Relaxed structures: CdSe/Cd0.3125Mg0.6875Se0.875Te0.125 on Zn0.125Cd0.875Se(001)

Each layer is strained to the substrate's lattice, and an alloy is one quasirandom cell.

Bulk Cd0.3125Mg0.6875Se0.875Te0.125, strained in its (001) plane (5 Cd, 11 Mg, 14 Se and 2 Te atoms), relaxed in r2SCAN+rVV10:
32
Lattice="8.5659 0 0 0 8.5659 0 0 0 12.0628" pbc="T T T"
Mg 4.285 0.005 0.686
Cd 8.543 0.009 0.704
Mg 0.001 4.28 0.747
Mg 4.281 4.278 0.725
Se 2.152 4.249 2.127
Se 2.195 0.023 2.172
Se 6.354 0.079 2.218
Se 6.415 4.212 2.168
Cd 2.219 6.397 3.648
Cd 6.354 6.416 3.66
Cd 2.148 2.161 3.754
Mg 6.423 2.167 3.753
Se 4.326 2.222 5.264
Se 8.529 2.164 5.275
Te 0.013 6.385 5.328
Se 4.275 6.355 5.3
Cd 4.221 0.014 6.742
Mg 0.122 0.121 6.805
Mg 4.278 4.279 6.828
Mg 0 4.14 6.931
Se 2.168 4.27 8.333
Se 6.393 4.263 8.329
Se 2.125 0.02 8.393
Te 6.459 0.009 8.397
Mg 2.169 2.167 9.827
Mg 2.135 6.409 9.815
Mg 6.397 2.274 9.938
Mg 6.4 6.285 9.912
Se 0.026 2.219 11.276
Se 4.257 2.16 11.332
Se 0.008 6.353 11.293
Se 4.25 6.404 11.329

A superlattice of the two layers (33 Cd, 15 Mg, 45 Se and 3 Te atoms), relaxed in r2SCAN:
96
Lattice="8.5659 0 0 0 8.5659 0 0 0 36.6812" pbc="T T T"
Cd 4.292 0.017 0.731
Cd 4.289 4.26 0.734
Cd 8.555 0.103 0.813
Cd 8.556 4.179 0.808
Se 2.164 0.028 2.311
Se 6.4 0.022 2.336
Se 2.161 4.255 2.312
Se 6.402 4.261 2.333
Cd 2.142 6.425 3.839
Cd 2.16 2.141 3.901
Cd 6.404 2.141 3.911
Cd 6.423 6.423 3.861
Se 0.002 2.142 5.428
Se 0.006 6.424 5.403
Se 4.276 6.424 5.411
Se 4.279 2.141 5.468
Cd 0.001 4.29 6.971
Cd 4.281 4.3 6.989
Cd 4.281 8.548 6.989
Cd 0.001 8.559 6.97
Se 2.135 4.286 8.532
Se 6.429 4.286 8.53
Se 2.135 8.563 8.53
Se 6.43 8.562 8.529
Cd 2.137 2.141 10.079
Cd 6.427 2.141 10.08
Cd 2.135 6.425 10.083
Cd 6.429 6.425 10.084
Se 0 2.14 11.642
Se 4.281 2.138 11.631
Se 0 6.426 11.64
Se 4.281 6.43 11.628
Cd 0.003 4.286 13.191
Cd 4.277 4.286 13.174
Cd 0.005 8.563 13.195
Cd 4.277 8.564 13.19
Se 2.147 4.296 14.741
Se 6.416 4.293 14.725
Se 6.423 8.558 14.737
Se 2.142 8.555 14.756
Cd 2.146 2.147 16.283
Cd 6.418 2.146 16.265
Cd 2.155 6.421 16.324
Cd 6.41 6.423 16.294
Se 4.291 2.136 17.835
Se 8.557 2.195 17.818
Se 4.297 6.428 17.898
Se 8.551 6.378 17.853
Mg 4.299 0.026 19.283
Cd 8.542 0.014 19.329
Mg 4.312 4.254 19.271
Mg 8.537 4.274 19.311
Se 2.155 4.249 20.649
Se 2.21 0.033 20.761
Se 6.347 0.084 20.828
Se 6.41 4.198 20.756
Cd 2.22 6.383 22.198
Cd 6.346 6.406 22.237
Cd 2.148 2.186 22.312
Mg 6.421 2.163 22.342
Se 4.321 2.224 23.833
Se 8.533 2.18 23.844
Se 4.264 6.341 23.87
Te 0.02 6.396 23.887
Cd 4.222 0.008 25.297
Mg 0.135 0.134 25.355
Mg 4.275 4.27 25.386
Mg 8.565 4.158 25.482
Se 2.124 0.019 26.945
Te 6.47 0.009 26.939
Se 2.163 4.265 26.876
Se 6.394 4.268 26.873
Mg 2.141 6.401 28.341
Mg 2.16 2.166 28.362
Mg 6.414 6.287 28.447
Mg 6.404 2.274 28.466
Se 0.025 2.235 29.804
Se 4.255 2.168 29.838
Se 0.02 6.338 29.819
Se 4.255 6.394 29.845
Mg 4.29 0.011 31.231
Cd 8.548 0.008 31.265
Mg 4.267 4.267 31.303
Mg 0.01 4.28 31.35
Se 2.207 0.03 32.715
Se 2.158 4.25 32.738
Se 6.402 4.203 32.732
Se 6.349 0.08 32.754
Cd 2.247 6.43 34.221
Cd 6.324 6.419 34.195
Cd 2.151 2.132 34.344
Mg 6.412 2.148 34.299
Se 4.345 2.137 35.823
Se 8.502 2.138 35.799
Te 8.561 6.427 35.849
Se 4.292 6.423 35.88
